Relaxed structures from a DFT study of W(CO)4 adsorbed on W(110)

They can include metastable forms and reference structures, such as a clean host or a free molecule. Learned potentials proposed many of the starting structures, and made any amorphous part.

A slab (C4O4W65), relaxed in rev-vdW-DF2 with the first 32 atoms held:
73
Lattice="10.9878 0 0 -3.6626 10.3594 0 0 0 25" pbc="T T F"
W 0 0 6
W 2.747 0 6
W 5.494 0 6
W 8.241 0 6
W -0.916 2.59 6
W 1.831 2.59 6
W 4.578 2.59 6
W 7.325 2.59 6
W -1.831 5.18 6
W 0.916 5.18 6
W 3.663 5.18 6
W 6.41 5.18 6
W -2.747 7.769 6
W 0 7.769 6
W 2.747 7.769 6
W 5.494 7.769 6
W 0.916 1.295 8.243
W 3.663 1.295 8.243
W 6.41 1.295 8.243
W 9.156 1.295 8.243
W 0 3.885 8.243
W 2.747 3.885 8.243
W 5.494 3.885 8.243
W 8.241 3.885 8.243
W -0.916 6.475 8.243
W 1.831 6.475 8.243
W 4.578 6.475 8.243
W 7.325 6.475 8.243
W -1.831 9.064 8.243
W 0.916 9.064 8.243
W 3.663 9.064 8.243
W 6.41 9.064 8.243
W 2.761 0.004 10.498
W 5.521 0.04 10.461
W 8.262 0.007 10.469
W 1.828 2.586 10.526
W 4.574 2.605 10.464
W 7.326 2.594 10.49
W 10.075 2.569 10.478
W 9.152 5.139 10.47
W 0.89 5.164 10.482
W 3.636 5.193 10.511
W 6.396 5.183 10.48
W 8.235 7.75 10.47
W 0.005 7.762 10.47
W 2.75 7.791 10.483
W 5.48 7.786 10.508
W -3.641 10.341 10.508
W 6.421 1.311 12.607
W 9.175 1.285 12.636
W 5.477 3.875 12.647
W 8.221 3.87 12.62
W -1.022 6.447 12.621
W 0.962 9.142 12.593
W 0.875 1.304 12.664
W 2.787 3.864 12.651
W 4.617 6.423 12.655
W 7.306 6.474 12.652
W 6.437 9.06 12.657
W 3.655 1.276 12.848
W -0.002 3.9 12.839
W 1.836 6.455 12.783
W -1.818 9.049 12.755
W 3.665 9.065 12.797
C 0.235 5.672 14.25
C 2.191 8.105 14.197
C -0.494 9.822 14.255
W 0.196 7.792 14.638
O 3.323 0.709 14.761
O 0.163 4.443 14.784
O 3.28 8.656 14.754
C 0.415 8.252 16.634
O 0.554 8.584 17.728

A slab (C4O4W65), relaxed in rev-vdW-DF2 with the first 32 atoms held:
73
Lattice="10.9878 0 0 -3.6626 10.3594 0 0 0 25" pbc="T T F"
W 0 0 6
W 2.747 0 6
W 5.494 0 6
W 8.241 0 6
W -0.916 2.59 6
W 1.831 2.59 6
W 4.578 2.59 6
W 7.325 2.59 6
W -1.831 5.18 6
W 0.916 5.18 6
W 3.663 5.18 6
W 6.41 5.18 6
W -2.747 7.769 6
W 0 7.769 6
W 2.747 7.769 6
W 5.494 7.769 6
W 0.916 1.295 8.243
W 3.663 1.295 8.243
W 6.41 1.295 8.243
W 9.156 1.295 8.243
W 0 3.885 8.243
W 2.747 3.885 8.243
W 5.494 3.885 8.243
W 8.241 3.885 8.243
W -0.916 6.475 8.243
W 1.831 6.475 8.243
W 4.578 6.475 8.243
W 7.325 6.475 8.243
W -1.831 9.064 8.243
W 0.916 9.064 8.243
W 3.663 9.064 8.243
W 6.41 9.064 8.243
W 9.128 5.139 10.45
W 2.774 0.012 10.466
W 5.519 0.031 10.468
W 8.263 0.017 10.475
W 1.818 2.592 10.508
W 4.562 2.623 10.5
W 7.306 2.597 10.486
W 10.061 2.559 10.463
W 0.894 5.149 10.465
W 3.658 5.189 10.51
W 6.376 5.197 10.509
W -2.737 7.749 10.513
W 0.004 7.773 10.505
W 2.772 7.811 10.468
W 5.494 7.782 10.529
W -3.629 10.337 10.504
W 0.92 1.234 12.649
W 3.632 1.315 12.646
W 6.403 1.315 12.628
W 9.163 1.281 12.627
W 8.225 3.861 12.622
W 1.838 6.479 12.566
W -0.042 3.83 12.693
W 5.44 3.95 12.672
W -0.997 6.294 12.665
W 7.33 6.492 12.742
W 3.671 9.117 12.728
W 6.437 9.095 12.676
W 0.958 9.177 12.706
W 2.736 3.864 12.757
W 4.604 6.509 12.76
W -1.739 9.025 12.776
C 0.555 5.539 14.061
C 2.185 8.032 14.107
C -1.99 7.619 14.255
O 1.144 4.313 14.388
O 3.542 7.905 14.426
W 0.24 7.443 14.75
O -1.714 7.418 15.53
C 1.28 6.853 16.398
O 1.911 6.501 17.294

A slab (C4O4W65), relaxed in rev-vdW-DF2 with the first 32 atoms held:
73
Lattice="10.9878 0 0 -3.6626 10.3594 0 0 0 25" pbc="T T F"
W 0 0 6
W 2.747 0 6
W 5.494 0 6
W 8.241 0 6
W -0.916 2.59 6
W 1.831 2.59 6
W 4.578 2.59 6
W 7.325 2.59 6
W -1.831 5.18 6
W 0.916 5.18 6
W 3.663 5.18 6
W 6.41 5.18 6
W -2.747 7.769 6
W 0 7.769 6
W 2.747 7.769 6
W 5.494 7.769 6
W 0.916 1.295 8.243
W 3.663 1.295 8.243
W 6.41 1.295 8.243
W 9.156 1.295 8.243
W 0 3.885 8.243
W 2.747 3.885 8.243
W 5.494 3.885 8.243
W 8.241 3.885 8.243
W -0.916 6.475 8.243
W 1.831 6.475 8.243
W 4.578 6.475 8.243
W 7.325 6.475 8.243
W -1.831 9.064 8.243
W 0.916 9.064 8.243
W 3.663 9.064 8.243
W 6.41 9.064 8.243
W 0.026 0.038 10.46
W 2.768 0.029 10.466
W -0.902 2.591 10.515
W 1.846 2.617 10.467
W 4.596 2.578 10.488
W 7.347 2.566 10.501
W 0.884 5.202 10.502
W 3.642 5.157 10.467
W 6.389 5.15 10.466
W 9.141 5.186 10.504
W 5.466 7.732 10.46
W -0.011 7.782 10.504
W 2.75 7.757 10.515
W 8.235 7.774 10.507
W 1.861 10.347 10.501
W 4.583 10.356 10.507
W 6.402 9.07 12.546
W 3.683 1.304 12.628
W 2.737 3.892 12.626
W 5.492 3.862 12.628
W -0.016 3.953 12.65
W 1.761 6.467 12.65
W 6.473 1.25 12.676
W 0.967 1.328 12.694
W 8.262 3.854 12.667
W 4.564 6.415 12.694
W 7.266 6.353 12.698
W 0.951 9.055 12.667
W -1.736 9.161 12.698
W 9.18 1.317 12.754
W -1.015 6.545 12.795
W 3.65 9.036 12.754
C 5.989 7.524 14.075
C -3.266 9.974 14.075
O -0.191 0.854 14.379
O 4.625 7.665 14.378
W 7.885 8.021 14.757
C -1.641 7 15.798
O -0.834 6.437 16.409
C 7.03 8.626 16.497
O 6.527 8.983 17.471

A slab (C4O4W65), relaxed in rev-vdW-DF2 with the first 32 atoms held:
73
Lattice="10.9878 0 0 -3.6626 10.3594 0 0 0 25" pbc="T T F"
W 0 0 6
W 2.747 0 6
W 5.494 0 6
W 8.241 0 6
W -0.916 2.59 6
W 1.831 2.59 6
W 4.578 2.59 6
W 7.325 2.59 6
W -1.831 5.18 6
W 0.916 5.18 6
W 3.663 5.18 6
W 6.41 5.18 6
W -2.747 7.769 6
W 0 7.769 6
W 2.747 7.769 6
W 5.494 7.769 6
W 0.916 1.295 8.243
W 3.663 1.295 8.243
W 6.41 1.295 8.243
W 9.156 1.295 8.243
W 0 3.885 8.243
W 2.747 3.885 8.243
W 5.494 3.885 8.243
W 8.241 3.885 8.243
W -0.916 6.475 8.243
W 1.831 6.475 8.243
W 4.578 6.475 8.243
W 7.325 6.475 8.243
W -1.831 9.064 8.243
W 0.916 9.064 8.243
W 3.663 9.064 8.243
W 6.41 9.064 8.243
W 2.726 0.014 10.502
W 5.49 0.004 10.487
W 1.819 2.588 10.495
W 4.572 2.601 10.495
W 7.315 2.579 10.472
W 10.061 2.554 10.476
W 0.917 5.179 10.474
W 3.675 5.201 10.473
W 6.417 5.184 10.53
W 9.15 5.171 10.496
W -2.742 7.765 10.504
W 0.011 7.785 10.475
W 2.789 7.782 10.475
W 5.53 7.769 10.484
W 7.325 10.348 10.474
W 4.577 10.358 10.5
W 9.151 1.282 12.625
W -0.062 3.871 12.632
W 6.42 9.026 12.646
W 0.916 9.086 12.636
W 3.658 9.056 12.635
W 3.717 1.274 12.654
W 6.417 1.315 12.653
W 2.766 3.832 12.699
W 5.495 3.848 12.668
W 8.24 3.878 12.741
W 1.8 6.503 12.675
W 7.292 6.47 12.741
W -0.885 6.568 12.661
W -1.833 9.087 12.661
W 0.914 1.318 12.826
W 4.543 6.418 12.805
C 1.44 3.106 14.158
C -1.105 5.022 14.194
C 3.305 5.826 14.326
O 8.544 5.097 14.465
W 0.926 5.161 14.711
O 1.148 1.946 14.77
O 2.884 5.532 15.496
C 0.035 6.509 16.017
O -0.544 7.195 16.733

A slab (C4O4W65), relaxed in rev-vdW-DF2 with the first 32 atoms held:
73
Lattice="10.9878 0 0 -3.6626 10.3594 0 0 0 25" pbc="T T F"
W 0 0 6
W 2.747 0 6
W 5.494 0 6
W 8.241 0 6
W -0.916 2.59 6
W 1.831 2.59 6
W 4.578 2.59 6
W 7.325 2.59 6
W -1.831 5.18 6
W 0.916 5.18 6
W 3.663 5.18 6
W 6.41 5.18 6
W -2.747 7.769 6
W 0 7.769 6
W 2.747 7.769 6
W 5.494 7.769 6
W 0.916 1.295 8.243
W 3.663 1.295 8.243
W 6.41 1.295 8.243
W 9.156 1.295 8.243
W 0 3.885 8.243
W 2.747 3.885 8.243
W 5.494 3.885 8.243
W 8.241 3.885 8.243
W -0.916 6.475 8.243
W 1.831 6.475 8.243
W 4.578 6.475 8.243
W 7.325 6.475 8.243
W -1.831 9.064 8.243
W 0.916 9.064 8.243
W 3.663 9.064 8.243
W 6.41 9.064 8.243
W 2.721 0.014 10.508
W 10.973 0.014 10.51
W -0.886 2.616 10.465
W 1.846 2.595 10.477
W 4.588 2.578 10.507
W 7.33 2.6 10.481
W -1.819 5.196 10.464
W 0.929 5.181 10.49
W 3.685 5.155 10.506
W 6.424 5.168 10.516
W 2.742 7.748 10.476
W -0.014 7.764 10.49
W 5.478 7.759 10.483
W 8.221 7.783 10.502
W 1.81 10.319 10.454
W 4.566 10.349 10.485
W 6.353 1.198 12.647
W 9.154 1.417 12.619
W 0.014 3.896 12.621
W 4.611 6.447 12.65
W -0.924 6.463 12.645
W 1.844 6.46 12.637
W 7.327 6.529 12.647
W 0.899 9.043 12.641
W 3.649 1.286 12.657
W 2.784 3.856 12.655
W 8.268 3.914 12.713
W -1.802 9.026 12.656
W 3.641 9.016 12.7
W 6.383 9.095 12.748
W 0.88 1.286 12.843
W 5.516 3.893 12.768
C 7.511 2.125 14.122
C 10.311 0.261 14.26
O 7.131 3.447 14.401
W 8.26 0.254 14.76
O 0.436 0.818 14.772
C 4.287 8.724 15.519
O 4.124 7.719 16.076
C 8.745 0.79 16.674
O 9.059 1.113 17.734

A slab (C4O4W65), relaxed in rev-vdW-DF2 with the first 32 atoms held:
73
Lattice="10.9878 0 0 -3.6626 10.3594 0 0 0 25" pbc="T T F"
W 0 0 6
W 2.747 0 6
W 5.494 0 6
W 8.241 0 6
W -0.916 2.59 6
W 1.831 2.59 6
W 4.578 2.59 6
W 7.325 2.59 6
W -1.831 5.18 6
W 0.916 5.18 6
W 3.663 5.18 6
W 6.41 5.18 6
W -2.747 7.769 6
W 0 7.769 6
W 2.747 7.769 6
W 5.494 7.769 6
W 0.916 1.295 8.243
W 3.663 1.295 8.243
W 6.41 1.295 8.243
W 9.156 1.295 8.243
W 0 3.885 8.243
W 2.747 3.885 8.243
W 5.494 3.885 8.243
W 8.241 3.885 8.243
W -0.916 6.475 8.243
W 1.831 6.475 8.243
W 4.578 6.475 8.243
W 7.325 6.475 8.243
W -1.831 9.064 8.243
W 0.916 9.064 8.243
W 3.663 9.064 8.243
W 6.41 9.064 8.243
W 0.02 0.018 10.496
W 2.743 0.037 10.479
W -0.905 2.586 10.524
W 1.818 2.609 10.495
W 4.573 2.588 10.494
W 7.327 2.571 10.465
W 0.9 5.189 10.505
W 3.645 5.175 10.472
W 6.379 5.154 10.465
W 9.152 5.173 10.49
W -2.75 7.778 10.464
W 0.015 7.789 10.459
W 2.766 7.753 10.502
W 5.494 7.762 10.495
W 1.84 10.358 10.483
W 4.597 10.351 10.501
W 3.672 1.302 12.623
W 6.428 1.324 12.645
W 2.717 3.897 12.644
W 5.476 3.892 12.62
W 7.312 6.417 12.6
W -1.766 9.021 12.647
W 0.926 9.059 12.638
W 9.124 1.321 12.662
W 0.012 3.866 12.715
W 8.232 3.929 12.749
W -0.891 6.501 12.701
W 1.82 6.474 12.656
W 3.624 9.125 12.653
W 6.377 9.087 12.747
W 0.895 1.287 12.849
W 4.59 6.482 12.808
C 8.824 5.495 14.131
C 6.089 7.443 14.174
C -2.886 9.798 14.329
O 0.836 0.653 14.827
O 4.993 6.928 14.761
W 8.076 7.727 14.761
O 8.722 5.9 15.412
C 7.239 8.491 16.477
O 6.74 8.998 17.378
